Relaxed structures from a DFT study of these cases:
- solid Ti(hmds)2Cl2; molecular crystal, 4 formula units per primitive cell
- gaseous Ti(hmds)2Cl2; 4 formula units per primitive cell

They can include metastable forms, forms that only their symmetry keeps from distorting, and reference structures, such as a clean host or a free molecule. Many lattices were held, and may come from another functional.

The crystal (TiSi4C12H36N2Cl2), relaxed in rev-vdW-DF2 with the lattice free:
{"group": "P2_12_12_1", "cell": {"a": 12.163, "b": 13.291, "c": 14.671}, "sites": [["C", "4a", 0.0164, 0.8856, 0.5517], ["C", "4a", 0.0266, 0.6554, 0.1039], ["C", "4a", 0.0294, 0.4228, 0.2585], ["C", "4a", 0.0323, 0.92, 0.0409], ["C", "4a", 0.0372, 0.6248, 0.6457], ["C", "4a", 0.064, 0.1468, 0.667], ["C", "4a", 0.0762, 0.8158, 0.7619], ["C", "4a", 0.177, 0.0366, 0.1659], ["C", "4a", 0.1884, 0.2917, 0.0264], ["C", "4a", 0.199, 0.478, 0.8982], ["C", "4a", 0.2207, 0.7484, 0.9934], ["C", "4a", 0.2382, 0.3976, 0.6496], ["Cl", "4a", 0.0822, 0.6964, 0.3692], ["Cl", "4a", 0.2281, 0.9372, 0.384], ["H", "4a", 0.0002, 0.6296, 0.1719], ["H", "4a", 0.0035, 0.4275, 0.1867], ["H", "4a", 0.0129, 0.6138, 0.8596], ["H", "4a", 0.016, 0.9212, 0.4837], ["H", "4a", 0.0163, 0.0583, 0.8614], ["H", "4a", 0.0192, 0.3548, 0.4767], ["H", "4a", 0.0202, 0.4877, 0.4635], ["H", "4a", 0.0235, 0.5901, 0.0575], ["H", "4a", 0.0344, 0.2102, 0.4204], ["H", "4a", 0.0388, 0.8762, 0.8032], ["H", "4a", 0.0507, 0.6555, 0.5768], ["H", "4a", 0.0512, 0.9406, 0.5997], ["H", "4a", 0.0722, 0.8207, 0.5472], ["H", "4a", 0.0799, 0.3544, 0.2665], ["H", "4a", 0.0816, 0.4886, 0.2732], ["H", "4a", 0.0969, 0.9282, 0.9888], ["H", "4a", 0.0978, 0.196, 0.6135], ["H", "4a", 0.1175, 0.5992, 0.6721], ["H", "4a", 0.1192, 0.8505, 0.7042], ["H", "4a", 0.1226, 0.0851, 0.6784], ["H", "4a", 0.1236, 0.1033, 0.1597], ["H", "4a", 0.1393, 0.7788, 0.8043], ["H", "4a", 0.145, 0.2204, 0.0397], ["H", "4a", 0.1506, 0.377, 0.6508], ["H", "4a", 0.1513, 0.7641, 0.9475], ["H", "4a", 0.1698, 0.5101, 0.8332], ["H", "4a", 0.1754, 0.341, 0.0861], ["H", "4a", 0.1758, 0.531, 0.9528], ["H", "4a", 0.2108, 0.5263, 0.3961], ["H", "4a", 0.2232, 0.7245, 0.5215], ["H", "4a", 0.2234, 0.0438, 0.2299], ["H", "4a", 0.2285, 0.183, 0.4967], ["H", "4a", 0.2294, 0.3116, 0.4621], ["H", "4a", 0.2353, 0.0382, 0.1082], ["H", "4a", 0.2395, 0.5737, 0.2174], ["H", "4a", 0.2478, 0.4602, 0.6007], ["N", "4a", 0.1454, 0.2713, 0.8257], ["N", "4a", 0.1717, 0.8112, 0.1864], ["Si", "4a", 0.0267, 0.2178, 0.7735], ["Si", "4a", 0.0903, 0.9201, 0.1602], ["Si", "4a", 0.1306, 0.3536, 0.9216], ["Si", "4a", 0.1705, 0.7077, 0.1095], ["Ti", "4a", 0.2167, 0.7909, 0.3081]]}

A free molecule (12 C, 2 Cl, 36 H, 2 N, 4 Si and 1 Ti atoms), relaxed in rev-vdW-DF2:
57
pbc="F F F"
H 0.065 -3.285 2.774
H -1.582 -3.486 2.137
H -1.04 -1.891 2.703
H 0.627 -3.67 -1.555
H -0.387 -4.696 -0.512
H 1.312 -4.397 -0.084
H -2.215 -0.966 -0.04
H -2.453 -2.69 -0.428
H -1.569 -1.643 -1.554
H 3.456 0.817 1.664
H 4.344 -0.458 2.528
H 2.698 -0.029 3.042
H 2.211 -2.856 3.109
H 3.782 -3.245 2.386
H 2.307 -3.962 1.713
H 3.524 -2.647 -1.027
H 4.882 -2.088 -0.014
H 3.99 -0.93 -1.03
H -0.138 0.294 2.394
H -0.227 1.925 3.112
H 1.106 1.511 2.017
H -0.779 4.364 1.679
H -1.177 4.436 -0.052
H 0.464 3.982 0.463
H -3.568 2.285 0.732
H -2.945 2.194 2.394
H -3.074 0.717 1.415
H -1.513 -0.263 -3.608
H -2.728 0.919 -4.145
H -3.039 -0.069 -2.7
H -3.858 2.386 -1.46
H -3.334 3.373 -2.835
H -2.824 3.815 -1.195
H 0.121 3.687 -2.621
H -0.754 3.266 -4.118
H 0.575 2.233 -3.539
Cl 1.065 -0.707 -2.886
Cl 2.537 1.735 -0.72
N 1.083 -1.156 0.38
N -0.725 1.258 -0.738
C -0.717 -2.802 2.174
C 0.41 -3.934 -0.507
C -1.739 -1.849 -0.488
C 3.348 -0.155 2.162
C 2.722 -3.046 2.153
C 3.881 -1.82 -0.392
C 0.032 1.362 2.197
C -0.607 3.878 0.704
C -2.828 1.791 1.374
C -2.254 0.467 -3.257
C -3.012 2.963 -1.862
C -0.277 2.849 -3.215
Si -0.185 -2.403 0.413
Si 2.706 -1.52 1.042
Si -1.048 2.052 0.821
Si -1.526 1.856 -2.223
Ti 0.875 0.25 -0.876

A free molecule (12 C, 2 Cl, 36 H, 2 N, 4 Si and 1 Ti atoms), relaxed in rev-vdW-DF2:
57
pbc="F F F"
H -3.779 1.435 -0.59
H -3.919 2.578 0.767
H -4.41 0.883 0.979
H 0.237 2.357 0.28
H -1.149 3.447 0.517
H -1.017 2.497 -0.976
H -2.218 0.824 3.479
H -1.821 2.506 3.065
H -0.541 1.277 3.092
H -4.26 -1.526 -0.591
H -4.269 -3.191 0.048
H -3.075 -2.714 -1.184
H -0.724 -3.703 0.885
H -2.077 -4.121 1.961
H -0.795 -3.034 2.539
H -2.839 -1.299 3.503
H -4.124 -2.298 2.8
H -4.121 -0.547 2.516
H 3.586 -1.984 -0.664
H 4.215 -1.654 0.965
H 4.694 -0.613 -0.392
H 3.672 1.395 1.919
H 2.042 2.053 1.659
H 3.283 2.232 0.398
H 0.567 -0.566 2.194
H 2.185 -1.164 2.652
H 1.193 -2.078 1.497
H 2.119 -1.39 -3.704
H 2.202 -0.003 -4.819
H 0.633 -0.522 -4.163
H 0.199 2.453 -3
H 1.75 2.889 -3.754
H 1.495 3.183 -2.017
H 4.242 1.581 -1.552
H 4.151 1.589 -3.323
H 4.423 0.059 -2.467
Cl -1.642 0.251 -2.695
Cl -0.084 -2.803 -1.579
N -1.456 -0.484 0.504
N 1.326 0.113 -0.976
C -3.669 1.538 0.501
C -0.842 2.468 0.109
C -1.596 1.452 2.829
C -3.617 -2.369 -0.29
C -1.395 -3.308 1.657
C -3.472 -1.427 2.611
C 3.857 -1.178 0.037
C 2.884 1.547 1.161
C 1.47 -1.061 1.816
C 1.697 -0.395 -3.92
C 1.286 2.481 -2.84
C 3.88 1.013 -2.421
Si -1.887 1.176 0.989
Si -2.445 -1.858 1.087
Si 2.354 -0.117 0.454
Si 2.009 0.783 -2.49
Ti -0.406 -0.655 -1.061
